Relaxed structures: amorphous Sr0.6P0.4O1.6 on 4H-SiC

The learned potential PET-MAD made the insulator by melting and quenching. DFT then relaxed each cell, the stacks only partly.

A periodic stack with two interfaces, and hydrogen caps where the channel is cut (C120H24O76P16Si120Sr24), relaxed in r2SCAN:
380
Lattice="9.2284 5.328 0 -9.2284 5.328 0 0 0 49.8575" pbc="T T T"
Si -6.15 5.297 0
Si 0.021 5.304 0.035
Si 3.033 5.318 0.004
Si 6.148 5.348 0.004
Si -4.576 7.971 0.019
Si 1.521 2.675 0.065
Si -3.085 5.331 0.106
Si -1.564 7.952 0.066
C 0.036 7.119 0.534
C -3.051 1.764 0.649
C -0.016 1.791 0.6
C -4.619 4.427 0.641
C 4.598 4.44 0.558
C -7.744 4.481 0.562
C -6.143 7.097 0.565
C 3.06 7.097 0.59
C -1.565 9.74 0.624
C 1.535 4.432 0.705
C -1.533 4.482 0.655
C -3.084 7.101 0.725
Si -3.068 1.774 2.505
Si -0.007 1.775 2.497
Si -7.705 4.448 2.487
Si -4.614 4.433 2.516
Si -1.536 4.444 2.525
Si 4.611 4.443 2.498
Si -6.148 7.099 2.504
Si 0.013 7.107 2.491
Si 3.072 7.101 2.49
Si -1.54 9.765 2.515
Si 1.535 4.44 2.551
Si -3.079 7.103 2.564
C -1.538 0.888 3.142
C 1.538 0.888 3.142
C -6.152 3.552 3.142
C -3.076 3.552 3.142
C 0 3.552 3.142
C 3.076 3.552 3.142
C 6.152 3.552 3.142
C -4.614 6.216 3.142
C -1.538 6.216 3.142
C 1.538 6.216 3.142
C 4.614 6.216 3.142
C 0 8.88 3.142
Si -1.538 0.888 5.036
Si 1.538 0.888 5.036
Si -6.152 3.552 5.036
Si -3.076 3.552 5.036
Si 0 3.552 5.036
Si 3.076 3.552 5.036
Si 6.152 3.552 5.036
Si -4.614 6.216 5.036
Si -1.538 6.216 5.036
Si 1.538 6.216 5.036
Si 4.614 6.216 5.036
Si 0 8.88 5.036
C -3.076 1.776 5.666
C 0 1.776 5.666
C 3.076 1.776 5.666
C -7.69 4.44 5.666
C -4.614 4.44 5.666
C -1.538 4.44 5.666
C 1.538 4.44 5.666
C 4.614 4.44 5.666
C 7.69 4.44 5.666
C -3.076 7.104 5.666
C 0 7.104 5.666
C 3.076 7.104 5.666
Si -3.076 1.776 7.554
Si 0 1.776 7.554
Si 3.076 1.776 7.554
Si -7.69 4.44 7.554
Si -4.614 4.44 7.554
Si -1.538 4.44 7.554
Si 1.538 4.44 7.554
Si 4.614 4.44 7.554
Si 7.69 4.44 7.554
Si -3.076 7.104 7.554
Si 0 7.104 7.554
Si 3.076 7.104 7.554
C 0 0 8.178
C -4.614 2.664 8.178
C -1.538 2.664 8.178
C 1.538 2.664 8.178
C 4.614 2.664 8.178
C -6.152 5.328 8.178
C -3.076 5.328 8.178
C 0 5.328 8.178
C 3.076 5.328 8.178
C 6.152 5.328 8.178
C -1.538 7.992 8.178
C 1.538 7.992 8.178
Si 0 0 10.071
Si -4.614 2.664 10.071
Si -1.538 2.664 10.071
Si 1.538 2.664 10.071
Si 4.614 2.664 10.071
Si -6.152 5.328 10.071
Si -3.076 5.328 10.071
Si 0 5.328 10.071
Si 3.076 5.328 10.071
Si 6.152 5.328 10.071
Si -1.538 7.992 10.071
Si 1.538 7.992 10.071
C -3.076 1.776 10.702
C 0 1.776 10.702
C 3.076 1.776 10.702
C -7.69 4.44 10.702
C -4.614 4.44 10.702
C -1.538 4.44 10.702
C 1.538 4.44 10.702
C 4.614 4.44 10.702
C 7.69 4.44 10.702
C -3.076 7.104 10.702
C 0 7.104 10.702
C 3.076 7.104 10.702
H -3.076 1.776 11.772
H 0 1.776 11.772
H 3.076 1.776 11.772
H -7.69 4.44 11.772
H -4.614 4.44 11.772
H -1.538 4.44 11.772
H 1.538 4.44 11.772
H 4.614 4.44 11.772
H 7.69 4.44 11.772
H -3.076 7.104 11.772
H 0 7.104 11.772
H 3.076 7.104 11.772
H -3.076 1.776 15.632
H 0 1.776 15.632
H 3.076 1.776 15.632
H -7.69 4.44 15.632
H -4.614 4.44 15.632
H -1.538 4.44 15.632
H 1.538 4.44 15.632
H 4.614 4.44 15.632
H 7.69 4.44 15.632
H -3.076 7.104 15.632
H 0 7.104 15.632
H 3.076 7.104 15.632
C -3.076 1.776 16.702
C 0 1.776 16.702
C 3.076 1.776 16.702
C -7.69 4.44 16.702
C -4.614 4.44 16.702
C -1.538 4.44 16.702
C 1.538 4.44 16.702
C 4.614 4.44 16.702
C 7.69 4.44 16.702
C -3.076 7.104 16.702
C 0 7.104 16.702
C 3.076 7.104 16.702
Si 0 0 17.333
Si -4.614 2.664 17.333
Si -1.538 2.664 17.333
Si 1.538 2.664 17.333
Si 4.614 2.664 17.333
Si -6.152 5.328 17.333
Si -3.076 5.328 17.333
Si 0 5.328 17.333
Si 3.076 5.328 17.333
Si 6.152 5.328 17.333
Si -1.538 7.992 17.333
Si 1.538 7.992 17.333
C 0 0 19.227
C -4.614 2.664 19.227
C -1.538 2.664 19.227
C 1.538 2.664 19.227
C 4.614 2.664 19.227
C -6.152 5.328 19.227
C -3.076 5.328 19.227
C 0 5.328 19.227
C 3.076 5.328 19.227
C 6.152 5.328 19.227
C -1.538 7.992 19.227
C 1.538 7.992 19.227
Si -3.076 1.776 19.85
Si 0 1.776 19.85
Si 3.076 1.776 19.85
Si -7.69 4.44 19.85
Si -4.614 4.44 19.85
Si -1.538 4.44 19.85
Si 1.538 4.44 19.85
Si 4.614 4.44 19.85
Si 7.69 4.44 19.85
Si -3.076 7.104 19.85
Si 0 7.104 19.85
Si 3.076 7.104 19.85
C -3.076 1.776 21.738
C 0 1.776 21.738
C 3.076 1.776 21.738
C -7.69 4.44 21.738
C -4.614 4.44 21.738
C -1.538 4.44 21.738
C 1.538 4.44 21.738
C 4.614 4.44 21.738
C 7.69 4.44 21.738
C -3.076 7.104 21.738
C 0 7.104 21.738
C 3.076 7.104 21.738
Si -1.538 0.888 22.368
Si 1.538 0.888 22.368
Si -6.152 3.552 22.368
Si -3.076 3.552 22.368
Si 0 3.552 22.368
Si 3.076 3.552 22.368
Si 6.152 3.552 22.368
Si -4.614 6.216 22.368
Si -1.538 6.216 22.368
Si 1.538 6.216 22.368
Si 4.614 6.216 22.368
Si 0 8.88 22.368
C -1.538 0.888 24.262
C 1.538 0.888 24.262
C -6.152 3.552 24.262
C -3.076 3.552 24.262
C 0 3.552 24.262
C 3.076 3.552 24.262
C 6.152 3.552 24.262
C -4.614 6.216 24.262
C -1.538 6.216 24.262
C 1.538 6.216 24.262
C 4.614 6.216 24.262
C 0 8.88 24.262
Si -3.075 1.781 24.91
Si 0.001 1.776 24.855
Si -4.609 4.444 24.921
Si 1.53 4.429 24.866
Si 4.633 4.444 24.865
Si 7.683 4.443 24.905
Si -1.547 4.452 24.928
Si -6.151 7.095 24.876
Si -3.084 7.094 24.924
Si -0.009 7.101 24.935
Si 3.076 7.112 24.874
Si 1.538 9.754 24.877
C 0.002 1.773 26.7
C -6.166 7.094 26.748
C -3.079 1.792 26.781
C -4.63 4.446 26.828
C 1.539 4.407 26.838
C 7.668 4.447 26.82
C -1.55 4.456 26.805
C 4.65 4.463 26.79
C -3.122 7.104 26.797
C -0.012 7.097 26.833
C 3.067 7.112 26.804
C 1.534 9.735 26.752
Si 3.094 5.327 27.043
Si -0.003 0.004 27.247
Si -6.176 5.323 27.328
Si 1.524 2.597 27.351
Si -1.525 2.667 27.416
Si -4.591 2.672 27.495
Si 4.57 2.678 27.453
Si -3.089 5.34 27.528
Si -0.028 5.32 27.507
Si 6.171 5.399 27.473
Si -1.594 7.965 27.455
Si 1.519 7.971 27.51
O -9.018 5.412 28.931
O -1.357 2.557 28.969
O 4.333 2.857 29.009
O -6.484 5.443 29.049
O -1.708 7.973 29.045
O 1.477 2.269 29.063
O 0.133 5.197 29.097
O -3.113 5.353 29.143
O 6.196 5.49 29.132
O 1.61 7.975 29.134
O 4.578 7.986 29.072
P -7.792 6.146 29.597
Sr -1.545 4.115 30.533
Sr 2.013 5.644 30.514
Sr -0.239 8.783 30.541
Sr -3.518 7.359 30.603
P 6.045 5.717 30.694
Sr -5.725 3.599 30.841
O 4.551 5.849 31.042
O -7.954 5.872 31.051
O -2.379 1.551 31.287
O 6.612 4.423 31.347
O -0.223 6.484 31.81
O 2.496 3.7 31.998
O -4.778 5.604 31.999
O 1.994 7.408 32.369
P 0.551 7.246 32.947
Sr -0.67 0.642 32.984
O -0.107 8.662 33.075
P 2.021 3.002 33.27
Sr 4.507 4.771 33.303
O -6.544 6.858 33.319
O 0.515 2.768 33.353
P -5.011 6.303 33.353
O -4.083 7.54 33.423
O 0.418 6.533 34.284
O 6.806 4.935 34.38
O 2.533 3.771 34.483
O -4.956 5.353 34.506
Sr -1.837 7.8 34.987
O 4.937 6.395 35.194
O -1.895 1.83 35.501
P 6.382 5.939 35.501
Sr 0.38 4.389 35.702
O -2.102 5.313 35.657
Sr -4.074 3.616 35.956
O 6.45 5.202 36.839
P -2.142 5.676 37.189
O -2.018 7.207 37.33
O 3.32 8.73 37.514
O 1.075 2.216 37.636
O 1.96 4.564 37.647
O -0.92 4.95 37.795
O -3.463 5.218 37.815
Sr 4.336 5.103 38.017
Sr -1.322 1.553 38.083
O 0.131 10.078 38.127
P 1.929 3.226 38.437
O 5.311 7.497 38.438
Sr -6.659 5.5 38.502
O 3.393 2.718 38.576
P 3.871 8.022 38.785
O 3.023 6.787 39.118
P -0.246 9.763 39.589
Sr 0.582 5.924 39.66
O 1.354 3.45 39.842
O -5.369 3.724 39.925
O -0.501 8.285 39.897
O 7.741 5.305 39.962
Sr -2.754 6.99 40.092
O -8.277 5.01 40.43
O -1.55 5.23 40.972
O -4.769 6.11 41.437
Sr -3.467 3.733 41.599
O 1.62 5.721 41.873
Sr -0.582 1.228 42.086
Sr 2.709 3.453 42.079
Sr -6.808 4.619 42.294
O -3.814 8.04 42.722
O 2.973 7.727 42.772
O -2.666 1.938 42.928
P -4.379 6.614 42.894
O 0.709 2.932 43.132
Sr -0.54 4.953 43.12
P 2.29 6.409 43.108
O -3.431 5.554 43.471
O -8.72 5.126 43.646
O 3.34 5.386 43.615
O -5.754 6.681 43.632
O 1.111 6.631 44.092
Sr 5.705 5.532 44.154
Sr 1.398 1.654 45.013
Sr 0.128 8.639 45.015
O 1.443 4.212 46.149
O -5.766 3.601 46.216
O -2.98 6.868 46.166
O -2.117 1.255 46.27
O -1.726 9.513 46.313
O -7.897 4.835 46.491
Sr -3.256 3.461 46.573
P -6.771 4.113 47.178
P 7.405 5.409 47.171
P 1.503 4.362 47.603
P -3.039 7.019 47.613
O 1.765 8.303 48.116
O -1.584 2.956 48.238
O 2.777 5.1 48.199
O -6.141 5.167 48.21
O 0.292 5.166 48.231
O 6.21 5.239 48.211
O 8.665 5.53 48.173
O -4.29 7.788 48.217
O 1.539 2.921 48.267
O -3.102 5.571 48.293
O -1.773 7.696 48.28
O 4.683 7.894 48.265
Si -1.563 2.725 49.78
Si 9.109 5.378 49.794
Si 4.649 7.953 49.818
Si 1.588 8.052 49.771

A periodic stack with two interfaces, and hydrogen caps where the channel is cut (C120H24O76P16Si120Sr24), relaxed in r2SCAN:
380
Lattice="9.2284 5.328 0 -9.2284 5.328 0 0 0 48.3268" pbc="T T T"
Si 1.538 2.691 0.128
Si -6.142 5.312 0.111
Si -3.092 5.33 0.077
Si 0.023 5.336 0.067
Si 3.078 5.333 0.085
Si -4.597 7.951 0.055
C -1.538 4.428 0.544
C 0 1.78 0.58
C -7.679 4.434 0.601
C 4.621 4.413 0.565
C 0.012 7.085 0.643
C 3.073 7.097 0.61
C 6.15 7.07 0.555
C -1.496 9.733 0.581
C 3.071 1.774 0.651
C -4.609 4.413 0.653
C 1.549 4.449 0.716
C -3.089 7.088 0.682
Si -0.008 1.771 2.487
Si 3.074 1.774 2.544
Si -4.613 4.427 2.527
Si -1.541 4.435 2.491
Si 4.622 4.436 2.5
Si -3.076 7.105 2.538
Si 0.004 7.104 2.51
Si 3.076 7.104 2.5
Si 6.155 7.095 2.461
Si -1.525 9.764 2.469
Si 1.535 9.764 2.497
Si 1.538 4.447 2.566
C -1.538 0.888 3.142
C 1.538 0.888 3.142
C -6.152 3.552 3.142
C -3.076 3.552 3.142
C 0 3.552 3.142
C 3.076 3.552 3.142
C 6.152 3.552 3.142
C -4.614 6.216 3.142
C -1.538 6.216 3.142
C 1.538 6.216 3.142
C 4.614 6.216 3.142
C 0 8.88 3.142
Si -1.538 0.888 5.036
Si 1.538 0.888 5.036
Si -6.152 3.552 5.036
Si -3.076 3.552 5.036
Si 0 3.552 5.036
Si 3.076 3.552 5.036
Si 6.152 3.552 5.036
Si -4.614 6.216 5.036
Si -1.538 6.216 5.036
Si 1.538 6.216 5.036
Si 4.614 6.216 5.036
Si 0 8.88 5.036
C -3.076 1.776 5.666
C 0 1.776 5.666
C 3.076 1.776 5.666
C -7.69 4.44 5.666
C -4.614 4.44 5.666
C -1.538 4.44 5.666
C 1.538 4.44 5.666
C 4.614 4.44 5.666
C 7.69 4.44 5.666
C -3.076 7.104 5.666
C 0 7.104 5.666
C 3.076 7.104 5.666
Si -3.076 1.776 7.554
Si 0 1.776 7.554
Si 3.076 1.776 7.554
Si -7.69 4.44 7.554
Si -4.614 4.44 7.554
Si -1.538 4.44 7.554
Si 1.538 4.44 7.554
Si 4.614 4.44 7.554
Si 7.69 4.44 7.554
Si -3.076 7.104 7.554
Si 0 7.104 7.554
Si 3.076 7.104 7.554
C 0 0 8.178
C -4.614 2.664 8.178
C -1.538 2.664 8.178
C 1.538 2.664 8.178
C 4.614 2.664 8.178
C -6.152 5.328 8.178
C -3.076 5.328 8.178
C 0 5.328 8.178
C 3.076 5.328 8.178
C 6.152 5.328 8.178
C -1.538 7.992 8.178
C 1.538 7.992 8.178
Si 0 0 10.071
Si -4.614 2.664 10.071
Si -1.538 2.664 10.071
Si 1.538 2.664 10.071
Si 4.614 2.664 10.071
Si -6.152 5.328 10.071
Si -3.076 5.328 10.071
Si 0 5.328 10.071
Si 3.076 5.328 10.071
Si 6.152 5.328 10.071
Si -1.538 7.992 10.071
Si 1.538 7.992 10.071
C -3.076 1.776 10.702
C 0 1.776 10.702
C 3.076 1.776 10.702
C -7.69 4.44 10.702
C -4.614 4.44 10.702
C -1.538 4.44 10.702
C 1.538 4.44 10.702
C 4.614 4.44 10.702
C 7.69 4.44 10.702
C -3.076 7.104 10.702
C 0 7.104 10.702
C 3.076 7.104 10.702
H -3.076 1.776 11.772
H 0 1.776 11.772
H 3.076 1.776 11.772
H -7.69 4.44 11.772
H -4.614 4.44 11.772
H -1.538 4.44 11.772
H 1.538 4.44 11.772
H 4.614 4.44 11.772
H 7.69 4.44 11.772
H -3.076 7.104 11.772
H 0 7.104 11.772
H 3.076 7.104 11.772
H -3.076 1.776 15.632
H 0 1.776 15.632
H 3.076 1.776 15.632
H -7.69 4.44 15.632
H -4.614 4.44 15.632
H -1.538 4.44 15.632
H 1.538 4.44 15.632
H 4.614 4.44 15.632
H 7.69 4.44 15.632
H -3.076 7.104 15.632
H 0 7.104 15.632
H 3.076 7.104 15.632
C -3.076 1.776 16.702
C 0 1.776 16.702
C 3.076 1.776 16.702
C -7.69 4.44 16.702
C -4.614 4.44 16.702
C -1.538 4.44 16.702
C 1.538 4.44 16.702
C 4.614 4.44 16.702
C 7.69 4.44 16.702
C -3.076 7.104 16.702
C 0 7.104 16.702
C 3.076 7.104 16.702
Si 0 0 17.333
Si -4.614 2.664 17.333
Si -1.538 2.664 17.333
Si 1.538 2.664 17.333
Si 4.614 2.664 17.333
Si -6.152 5.328 17.333
Si -3.076 5.328 17.333
Si 0 5.328 17.333
Si 3.076 5.328 17.333
Si 6.152 5.328 17.333
Si -1.538 7.992 17.333
Si 1.538 7.992 17.333
C 0 0 19.227
C -4.614 2.664 19.227
C -1.538 2.664 19.227
C 1.538 2.664 19.227
C 4.614 2.664 19.227
C -6.152 5.328 19.227
C -3.076 5.328 19.227
C 0 5.328 19.227
C 3.076 5.328 19.227
C 6.152 5.328 19.227
C -1.538 7.992 19.227
C 1.538 7.992 19.227
Si -3.076 1.776 19.85
Si 0 1.776 19.85
Si 3.076 1.776 19.85
Si -7.69 4.44 19.85
Si -4.614 4.44 19.85
Si -1.538 4.44 19.85
Si 1.538 4.44 19.85
Si 4.614 4.44 19.85
Si 7.69 4.44 19.85
Si -3.076 7.104 19.85
Si 0 7.104 19.85
Si 3.076 7.104 19.85
C -3.076 1.776 21.738
C 0 1.776 21.738
C 3.076 1.776 21.738
C -7.69 4.44 21.738
C -4.614 4.44 21.738
C -1.538 4.44 21.738
C 1.538 4.44 21.738
C 4.614 4.44 21.738
C 7.69 4.44 21.738
C -3.076 7.104 21.738
C 0 7.104 21.738
C 3.076 7.104 21.738
Si -1.538 0.888 22.369
Si 1.538 0.888 22.369
Si -6.152 3.552 22.369
Si -3.076 3.552 22.369
Si 0 3.552 22.369
Si 3.076 3.552 22.369
Si 6.152 3.552 22.369
Si -4.614 6.216 22.369
Si -1.538 6.216 22.369
Si 1.538 6.216 22.369
Si 4.614 6.216 22.369
Si 0 8.88 22.369
C -1.538 0.888 24.262
C 1.538 0.888 24.262
C -6.152 3.552 24.262
C -3.076 3.552 24.262
C 0 3.552 24.262
C 3.076 3.552 24.262
C 6.152 3.552 24.262
C -4.614 6.216 24.262
C -1.538 6.216 24.262
C 1.538 6.216 24.262
C 4.614 6.216 24.262
C 0 8.88 24.262
Si -3.084 7.102 24.833
Si -0.007 7.099 24.838
Si -3.076 1.78 24.921
Si 0.005 1.784 24.909
Si -4.611 4.438 24.911
Si -1.535 4.439 24.882
Si 1.539 4.436 24.944
Si 4.607 4.444 24.927
Si 7.687 4.446 24.878
Si -7.697 4.454 24.865
Si -6.151 7.103 24.918
Si 3.085 7.099 24.886
C -1.542 4.473 26.735
C -3.092 7.107 26.676
C -0.022 7.121 26.745
C -3.075 1.784 26.814
C 0.021 1.798 26.782
C -4.62 4.443 26.808
C 7.683 4.439 26.776
C -7.729 4.471 26.817
C 1.54 4.461 26.836
C -6.151 7.1 26.816
C 3.088 7.12 26.831
C 4.613 4.459 26.875
Si 1.524 7.999 27.03
Si -3.071 5.337 27.291
Si -4.611 7.979 27.337
Si -1.577 7.978 27.285
Si -0.056 0.062 27.401
Si -1.511 2.714 27.418
Si 6.176 5.352 27.42
Si -4.585 2.688 27.538
Si 1.551 2.687 27.531
Si -6.158 5.324 27.497
Si -0.019 5.338 27.464
Si 3.05 5.349 27.583
O -1.826 7.785 28.941
O -1.438 2.837 28.976
O -3.083 5.602 28.996
O -0.126 5.585 29.012
O -4.334 7.792 29.034
O -4.595 2.714 29.143
O 1.677 2.7 29.119
O -6.309 5.191 29.075
O 6.407 5.285 29.103
O 8.953 5.441 29.07
O 3.111 5.492 29.18
P -3.033 7.063 29.588
P 7.715 5.358 30.059
Sr 2.575 8.567 30.547
Sr -2.776 3.469 30.646
Sr 1.241 4.654 30.621
Sr -6.21 6.918 30.83
O -1.385 9.407 30.82
O -1.754 1.165 31.023
O -3.111 7.025 31.062
Sr 4.732 5.316 31.316
O -4.914 4.768 31.661
O 3.115 3.774 31.968
O 1.183 7.094 32.032
O -7.611 5.166 32.194
O 4.437 7.754 32.393
P -4.744 3.869 32.889
O 0.192 4.96 32.923
Sr -0.68 9.662 33.081
O 6.047 4.44 33.346
P 0.508 6.433 33.254
O -3.501 4.289 33.641
P -7.024 5.384 33.607
O -6.134 6.623 33.646
Sr -3.519 7.128 33.568
O -0.769 7.238 33.666
O -6.027 4.097 33.855
Sr 2.133 3.659 34.184
O 1.441 6.445 34.502
O -8.125 5.318 34.628
P 5.992 4.959 34.831
O 5.89 6.486 34.932
O 4.703 4.345 35.448
O 7.336 4.469 35.448
O 0.146 3.028 35.728
Sr -2.424 3.843 35.807
O -2.778 6.427 35.786
Sr 3.483 6.595 35.821
Sr -0.494 7.45 36.338
O 2.028 4.422 36.708
Sr -0.458 0.796 36.904
O -4.668 3.104 37.022
P 0.596 3.878 36.974
O -4.952 6.902 37.027
O -0.436 5.022 37.107
P -3.439 6.698 37.173
O 1.229 9.64 37.362
O -2.472 2.2 37.779
O -2.795 7.94 37.806
O -3.171 5.459 38.054
P 5.256 7.593 38.142
O 0.529 2.965 38.202
Sr 4.023 3.791 38.207
O 4.567 6.216 38.191
Sr -5.623 5.035 38.524
O 0.277 7.754 38.687
P 0.709 9.223 38.771
O -0.531 10.114 39.092
O -4.153 2.99 39.489
Sr -1.586 4.023 39.474
O 1.791 9.548 39.812
O 3.452 2.052 39.985
Sr -1.797 7.782 40.167
O 2.787 4.386 40.741
O 5.726 4.27 41.007
O -1.413 2.281 41.225
P 2.948 2.901 41.15
O -1.408 5.632 41.215
Sr 4.246 6.642 41.252
Sr 0.228 0.325 41.354
O -0.035 8.511 41.567
O 1.679 2.389 41.818
O 4.079 2.854 42.302
Sr 0.753 4.967 42.324
P 5.333 3.893 42.443
O 2.092 7.407 42.544
P -1.862 2.433 42.679
O -3.385 2.643 42.814
P 0.725 8.101 42.816
O 4.838 5.117 43.201
O -2.832 8.401 43.156
O -1.444 1.112 43.43
O -1.113 3.578 43.413
Sr -2.327 5.91 43.412
O 0.951 9.438 43.603
O -0.119 7.123 43.666
O 1.539 4.33 44.678
O -4.642 5.983 44.66
Sr 0.18 1.973 45.067
Sr 5.748 6.71 45.118
Sr 2.811 8.906 45.107
Sr -1.166 9.159 45.167
P 1.606 4.5 46.148
P -4.61 6.169 46.134
O -1.564 2.584 46.568
O 6.245 5.078 46.628
O -9.087 5.406 46.597
O 4.494 8.022 46.638
O 0.326 5.172 46.718
O 2.868 5.216 46.697
O -3.376 5.431 46.725
O -5.918 5.479 46.728
O -4.639 7.624 46.682
O -1.625 7.625 46.734
O 1.458 8.011 46.667
O 1.648 3.021 46.766
Si -1.559 2.625 48.175
Si -9.198 5.324 48.209
Si 6.208 5.264 48.22
Si 4.604 7.967 48.248
Si -1.535 7.92 48.285
Si 1.519 7.98 48.252
